Relaxed surfaces of GeCaCs2Se2Te2 (Fmm2)

Miller indices refer to the conventional cell with roughly a = 12.7 Å, b = 11.6 Å, c = 7.3 Å. A slab's termination, or an adsorbate's site, needn't be the most stable one. Unless it was free, the lattice is the bulk crystal's, which may come from another functional.

A (010) slab (3 Ca, 6 Cs, 3 Ge, 6 Se and 6 Te atoms), relaxed in r2SCAN+rVV10:
24
Lattice="7.4176 0 0 -3.7088 6.565 0 0 0 33.2718" pbc="T T F"
Cs 4.132 3.248 8.065
Te 1.667 0.197 8.809
Se 2.34 4.664 10.681
Ge -0.007 0.056 10.795
Se 5.92 1.917 10.797
Ca 0.201 6.475 11.004
Te -2.208 6.557 12.925
Cs -0.001 3.246 13.731
Cs 3.706 3.265 13.681
Te 1.518 6.537 14.596
Se 2.197 1.919 16.636
Se -1.521 4.592 16.636
Ca -3.554 6.536 16.636
Ge -0.113 6.535 16.636
Te 1.518 6.537 18.676
Cs -0.001 3.246 19.541
Cs 3.706 3.265 19.591
Te -2.208 6.557 20.347
Ca 0.201 6.475 22.267
Ge -0.007 0.056 22.477
Se 5.92 1.917 22.475
Se 2.34 4.664 22.591
Te 1.667 0.197 24.463
Cs 4.132 3.248 25.206

A (110) slab (3 Ca, 6 Cs, 3 Ge, 6 Se and 6 Te atoms), relaxed in r2SCAN+rVV10:
24
Lattice="7.4176 0 0 0 8.6489 0 0 0 27.9924" pbc="T T F"
Te 1.746 1.185 8.211
Se 6 7.257 8.352
Cs 3.853 4.185 9.538
Cs 0.143 4.308 9.538
Ge 7.407 8.63 9.668
Ca 3.951 8.383 9.908
Se 5.952 1.505 10.872
Te 1.453 7.226 11.321
Te 5.224 6.241 12.408
Se 2.211 3.519 12.679
Cs 0.035 0.659 13.996
Cs 3.774 0.659 13.996
Ca 0.183 4.983 13.996
Ge 3.587 4.983 13.996
Se 2.211 6.447 15.313
Te 5.224 3.726 15.584
Te 1.453 2.74 16.671
Se 5.952 8.462 17.12
Ca 3.951 1.583 18.084
Ge 7.407 1.336 18.324
Cs 0.143 5.658 18.454
Cs 3.853 5.782 18.454
Se 6 2.709 19.641
Te 1.746 0.133 19.782

A (010) slab (4 Ca, 8 Cs, 4 Ge, 8 Se and 8 Te atoms), relaxed in r2SCAN+rVV10 with the first 12 atoms held:
32
Lattice="7.4176 0 0 -3.7088 6.565 0 0 0 38.9025" pbc="T T F"
Ca 0.207 0 16.636
Ge 3.662 0 16.636
Se 2.253 1.931 16.636
Se -1.456 4.634 16.636
Te 5.275 0 18.655
Cs 0.125 3.283 19.451
Cs 3.834 3.283 19.451
Te 1.566 0 20.248
Ca 3.916 0 22.267
Ge 7.37 0 22.267
Se 5.962 1.931 22.267
Se 2.253 4.634 22.267
Cs 4.187 3.276 8.063
Te 1.722 0.225 8.804
Se 2.396 4.692 10.679
Ge 0.049 0.085 10.792
Se 5.976 1.946 10.792
Ca 0.258 6.503 10.997
Te 1.56 0.022 12.919
Cs 0.054 3.274 13.725
Cs 3.76 3.295 13.679
Te 5.283 0.001 14.587
Te 1.574 0.001 24.316
Cs 0.052 3.295 25.223
Cs 3.762 3.274 25.177
Te 5.269 0.022 25.983
Ca -3.451 6.503 27.905
Ge 3.758 0.085 28.111
Se 2.268 1.946 28.11
Se -1.313 4.692 28.224
Te 5.431 0.225 30.098
Cs 0.478 3.276 30.839
